Relaxed surfaces of TaPdPt2 (P21/m)

Miller indices refer to the conventional cell with roughly a = 4.9 Å, b = 5.6 Å, c = 9.3 Å, beta = 100.0°. A slab's termination, or an adsorbate's site, needn't be the most stable one. Unless it was free, the lattice is the bulk crystal's, which may come from another functional.

A (100) slab (12 Pd, 24 Pt and 12 Ta atoms), relaxed in r2SCAN:
48
Lattice="5.5633 0 0 0 9.2754 0 0 0 28.02" pbc="T T F"
Pt 0.011 2.864 7.545
Pt 2.77 2.864 7.545
Pd 1.391 0.502 7.772
Ta 4.172 0.559 8.094
Pt 0.01 7.387 8.259
Pt 2.771 7.387 8.259
Pd 1.391 5.064 8.479
Ta 4.172 5.019 8.64
Ta 1.391 2.526 9.775
Pd 4.172 2.516 9.89
Pt 0.02 0.137 10.275
Pt 2.762 0.137 10.275
Ta 1.391 6.98 10.534
Pd 4.172 7.03 10.624
Pt 0.001 4.644 10.954
Pt 2.781 4.644 10.954
Pt 0.012 2.1 12.273
Pt 2.77 2.1 12.273
Pd 1.391 9.004 12.648
Ta 4.172 9.005 12.672
Pt 2.783 6.62 12.987
Pt 5.562 6.62 12.987
Pd 1.391 4.213 13.415
Ta 4.172 4.194 13.387
Ta 1.391 1.708 14.633
Pd 4.172 1.688 14.605
Pt 0.001 8.557 15.033
Pt 2.78 8.557 15.033
Ta 1.391 6.172 15.348
Pd 4.172 6.173 15.372
Pt 2.794 3.801 15.747
Pt 5.551 3.801 15.747
Pt 2.782 1.257 17.066
Pt 5.562 1.257 17.066
Pd 1.391 8.147 17.396
Ta 4.172 8.197 17.486
Pt 2.802 5.764 17.745
Pt 5.543 5.764 17.745
Pd 1.391 3.385 18.13
Ta 4.172 3.376 18.245
Ta 1.391 0.883 19.381
Pd 4.172 0.838 19.541
Pt 2.792 7.79 19.761
Pt 5.553 7.79 19.761
Ta 1.391 5.343 19.926
Pd 4.172 5.4 20.248
Pt 2.793 3.038 20.475
Pt 5.552 3.038 20.475

A (001) slab (8 Pd, 16 Pt and 8 Ta atoms), relaxed in r2SCAN:
32
Lattice="4.8576 0 0 0 5.5633 0 0 0 30.9076" pbc="T T F"
Pd 3.201 1.391 7.377
Pt 0.713 0.023 7.465
Pt 0.713 2.758 7.465
Ta 3.237 4.172 7.659
Ta 4.836 1.391 9.659
Pt 2.473 0.011 9.759
Pt 2.473 2.77 9.759
Pd 4.853 4.172 9.783
Pt 0.811 0 12.029
Pd 3.295 1.391 12.036
Pt 0.811 2.782 12.029
Ta 3.246 4.172 12.016
Ta 4.853 1.391 14.291
Pt 2.429 2.784 14.329
Pd 0.016 4.172 14.291
Pt 2.429 5.56 14.329
Pt 4.065 0.003 16.578
Pd 1.621 1.391 16.617
Pt 4.065 2.779 16.578
Ta 1.641 4.172 16.617
Pt 0.826 0 18.878
Ta 3.248 1.391 18.892
Pt 0.826 2.782 18.878
Pd 3.199 4.172 18.871
Pd 1.641 1.391 21.124
Pt 4.021 2.793 21.148
Pt 4.021 5.552 21.148
Ta 1.659 4.172 21.248
Ta 3.257 1.391 23.249
Pt 0.923 2.805 23.443
Pt 0.923 5.54 23.443
Pd 3.293 4.172 23.531

A (10-1) slab (12 Pd, 24 Pt and 12 Ta atoms), relaxed in r2SCAN:
48
Lattice="5.5633 0 0 0 9.6945 0 0 0 27.8518" pbc="T T F"
Pt 2.811 1.232 7.679
Pt 5.533 1.232 7.679
Pt 0.042 4.086 8.218
Pt 2.74 4.086 8.218
Pd 1.391 6.6 8.166
Ta 4.172 6.235 8.407
Pd 4.172 8.76 8.531
Ta 1.391 9.231 9.076
Ta 4.172 2.147 9.721
Pd 1.391 2.242 9.755
Ta 1.391 4.921 10.419
Pd 4.172 4.781 10.515
Pt 2.798 7.288 10.459
Pt 5.547 7.288 10.459
Pt 2.801 0.279 11.23
Pt 5.544 0.279 11.23
Pt 0.011 2.964 12.047
Pt 2.771 2.964 12.047
Pt 0.015 5.681 12.802
Pt 2.766 5.681 12.802
Pd 1.391 8.111 12.812
Ta 4.172 8.056 12.797
Pd 4.172 1.072 13.547
Ta 1.391 1.077 13.552
Pd 1.391 3.809 14.305
Ta 4.172 3.804 14.299
Pd 4.172 6.464 15.04
Pt 2.797 8.895 15.05
Pt 5.548 8.895 15.05
Ta 1.391 6.52 15.055
Pt 2.793 1.917 15.804
Pt 5.552 1.917 15.804
Pt 0.019 4.602 16.622
Pt 2.763 4.602 16.622
Pd 1.391 0.1 17.337
Pt 0.017 7.288 17.393
Pt 2.765 7.288 17.393
Ta 4.172 9.654 17.433
Pd 4.172 2.639 18.097
Ta 1.391 2.734 18.131
Ta 4.172 5.344 18.776
Pd 1.391 5.815 19.321
Ta 1.391 8.341 19.445
Pt 2.824 0.795 19.634
Pt 5.521 0.795 19.634
Pd 4.172 7.976 19.686
Pt 0.03 3.649 20.173
Pt 2.752 3.649 20.173

A (201) slab (20 Pd, 40 Pt and 20 Ta atoms), relaxed in r2SCAN:
80
Lattice="5.5633 0 0 0 19.9755 0 0 0 24.3713" pbc="T T F"
Pd 1.391 14.751 7.41
Pt 2.806 4.922 7.534
Pt 5.539 4.922 7.534
Pd 4.172 7.308 7.514
Ta 4.172 14.995 7.657
Pt 0.03 17.203 7.696
Pt 2.752 17.203 7.696
Ta 1.391 7.255 7.82
Pt 2.819 9.665 7.819
Pt 5.526 9.665 7.819
Pd 4.172 12.286 7.817
Pd 1.391 19.68 7.795
Pt 0.013 2.072 8.016
Pt 2.768 2.072 8.016
Ta 4.172 19.679 8.072
Ta 1.391 11.985 8.204
Ta 4.172 3.83 9.598
Pt 2.796 13.895 9.638
Pt 5.549 13.895 9.638
Pd 1.391 3.887 9.65
Ta 1.391 16.25 9.822
Pt 2.797 6.356 9.895
Pt 5.548 6.356 9.895
Pd 4.172 16.322 9.932
Ta 4.172 8.739 9.971
Pd 1.391 8.773 10.019
Pt 0.018 18.721 10.112
Pt 2.764 18.721 10.112
Ta 1.391 1.168 10.173
Pd 4.172 1.148 10.261
Pt 2.801 11.157 10.274
Pt 5.544 11.157 10.274
Pt 2.786 2.938 11.833
Pt 5.559 2.938 11.833
Pd 1.391 12.909 11.934
Ta 4.172 12.893 11.914
Ta 1.391 5.319 12.036
Pd 4.172 5.326 12.067
Pt 0.001 15.329 12.105
Pt 2.78 15.329 12.105
Pt 2.783 7.759 12.266
Pt 5.562 7.759 12.266
Pd 1.391 17.761 12.304
Ta 4.172 17.769 12.335
Pd 4.172 10.178 12.437
Pt 0.004 0.174 12.538
Pt 2.778 0.174 12.538
Ta 1.391 10.194 12.457
Pd 1.391 1.964 14.111
Pt 0.019 11.931 14.097
Pt 2.762 11.931 14.097
Ta 4.172 1.944 14.198
Pt 2.8 4.366 14.259
Pt 5.545 4.366 14.259
Pd 1.391 6.766 14.439
Ta 1.391 14.349 14.4
Pd 4.172 14.314 14.352
Ta 4.172 6.838 14.55
Pt 0.015 16.731 14.477
Pt 2.767 16.731 14.477
Pt 0.014 9.192 14.733
Pt 2.767 9.192 14.733
Pd 4.172 19.2 14.721
Ta 1.391 19.258 14.773
Ta 4.172 11.103 16.168
Ta 1.391 3.408 16.299
Pt 2.795 1.04 16.355
Pt 5.55 1.04 16.355
Pd 4.172 3.407 16.576
Pd 1.391 10.802 16.554
Pt 0.037 13.422 16.553
Pt 2.744 13.422 16.553
Ta 4.172 15.832 16.551
Pt 2.812 5.884 16.675
Pt 5.533 5.884 16.675
Ta 1.391 8.093 16.714
Pt 0.024 18.166 16.837
Pt 2.757 18.166 16.837
Pd 1.391 15.779 16.857
Pd 4.172 8.337 16.961
